Relaxed point defects in InP (P63mc)

Each is one defect in a periodic cell, named by the atoms that it adds and removes. Nearby atoms may have rearranged, and its site needn't be the most stable one. Unless it was free, the lattice is the bulk crystal's, which may come from another functional.

One interstitial Zn atom (In24P24Zn, charge +2), relaxed in HSE06:
49
Lattice="8.3101 0 -6.8196 -4.1551 7.1968 -6.8196 4.1551 7.1968 6.8196" pbc="T T T"
Zn 4.186 7.217 -11.42
P 4.136 4.769 -7.611
P 2.044 8.389 -7.615
P 6.223 8.388 -7.614
In 8.273 2.413 -6.877
In 2.057 5.983 -6.807
In 6.21 5.978 -6.804
In 4.133 9.581 -6.812
P 4.105 2.449 -4.27
P 8.322 2.371 -4.26
P -2.095 6.029 -4.26
P 2.088 6.04 -4.267
P 6.243 5.985 -4.262
P 8.337 9.532 -4.272
P 0.088 9.647 -4.276
P 4.213 9.613 -4.269
P 6.313 13.235 -4.271
In 2.068 1.226 -3.394
In 0.095 4.779 -3.376
In 4.156 4.833 -3.393
In 8.345 4.884 -3.377
In 2.137 8.427 -3.395
In 6.256 8.379 -3.395
In 0.057 12.027 -3.398
In 4.126 11.98 -3.384
In 6.094 1.309 -3.298
In -1.89 8.503 -3.291
In 8.346 11.821 -3.293
P 4.129 4.787 -0.853
P 2.064 8.385 -0.855
P 6.209 8.373 -0.855
P -0.01 11.975 -0.851
P 2.049 1.188 -0.843
P -0.023 4.813 -0.844
P 8.272 4.77 -0.846
P 10.359 8.376 -0.847
P 4.166 11.968 -0.849
In 10.352 5.96 -0.057
In 2.088 13.162 -0.059
In 4.108 2.4 0.001
In 2.07 5.993 -0.002
In 6.195 5.983 -0.006
In 8.276 9.548 0.006
In 0.007 9.585 0.006
In 4.137 9.56 -0.003
P 2.12 5.986 2.549
P 6.274 6.04 2.547
P 4.147 9.613 2.55
In 2.11 8.377 3.425

One interstitial Zn atom (In24P24Zn, charge +1, atomic moments summing to 0.6 μB), relaxed in HSE06:
49
Lattice="8.3101 0 -6.8196 -4.1551 7.1968 -6.8196 4.1551 7.1968 6.8196" pbc="T T T"
Zn 4.168 7.202 -11.908
P 4.139 4.781 -7.616
P 2.056 8.383 -7.619
P 6.217 8.388 -7.627
In 2.058 5.981 -6.788
In 6.212 5.988 -6.79
In -0.024 9.593 -6.801
In 4.134 9.579 -6.79
In 8.304 9.577 -6.802
P 4.153 2.437 -4.252
P 8.33 2.391 -4.256
P -2.076 6.019 -4.251
P 0.058 9.624 -4.253
P 8.334 9.575 -4.253
P 6.281 13.221 -4.251
P 2.095 6.026 -4.243
P 6.246 6.014 -4.246
P 4.192 9.607 -4.246
In 2.101 1.218 -3.395
In 0.058 4.797 -3.378
In 4.172 4.827 -3.384
In 8.326 4.846 -3.384
In 2.122 8.417 -3.378
In 6.259 8.403 -3.377
In 0.034 12.013 -3.393
In 4.149 11.989 -3.377
In 6.177 1.265 -3.321
In -1.969 8.457 -3.329
In 8.34 11.91 -3.318
P 2.068 1.194 -0.842
P -0.019 4.821 -0.836
P 4.133 4.787 -0.836
P 8.263 4.767 -0.84
P 2.066 8.382 -0.831
P 6.214 8.378 -0.83
P 10.36 8.382 -0.845
P -0.019 11.968 -0.845
P 4.164 11.961 -0.832
In -0.025 2.419 -0.05
In 2.068 5.987 0.022
In 6.2 5.982 0.021
In 10.339 5.959 -0.04
In 4.139 9.565 0.027
In 8.286 9.567 0.02
In 2.084 13.161 -0.046
P 2.104 5.995 2.573
P 6.259 6.018 2.571
P 4.174 9.609 2.576
In 2.108 8.395 3.421

One interstitial Zn atom (In24P24Zn), relaxed in HSE06:
49
Lattice="8.3101 0 -6.8196 -4.1551 7.1968 -6.8196 4.1551 7.1968 6.8196" pbc="T T T"
Zn 4.141 7.194 -12.162
In 4.184 4.768 -10.211
P 4.134 4.793 -7.67
P 2.069 8.376 -7.672
P 6.205 8.382 -7.682
In 2.049 5.977 -6.818
In 6.211 5.989 -6.824
In 4.132 9.582 -6.817
In 8.289 9.562 -6.841
P 4.181 2.432 -4.29
P 8.337 2.446 -4.276
P -2.026 5.988 -4.265
P 2.107 6.012 -4.266
P 6.249 6.04 -4.275
P 0.047 9.607 -4.29
P 4.169 9.606 -4.269
P 8.327 9.596 -4.288
P 6.225 13.193 -4.259
In 2.127 1.207 -3.433
In 6.228 1.24 -3.392
In 0.059 4.797 -3.388
In 4.189 4.826 -3.417
In 8.312 4.847 -3.399
In -2.014 8.427 -3.407
In 2.112 8.403 -3.404
In 6.251 8.423 -3.403
In 4.14 11.988 -3.378
P 2.091 1.202 -0.886
P 4.139 4.793 -0.863
P 8.261 4.779 -0.854
P 2.068 8.375 -0.851
P 6.211 8.381 -0.85
P 10.356 8.391 -0.884
P -0.033 11.95 -0.883
P -0.013 4.812 -0.844
P 4.138 11.959 -0.832
In -0.011 2.403 -0.057
In 4.155 2.393 -0.023
In 2.065 5.979 0.008
In 6.201 5.982 0.013
In 10.341 5.969 -0.047
In 4.136 9.571 0.019
In 8.289 9.583 -0.021
In 2.051 13.175 -0.048
P 2.092 6.012 2.556
P 6.237 5.997 2.559
P 4.198 9.603 2.563
In 4.161 4.799 3.397
In 2.106 8.415 3.385
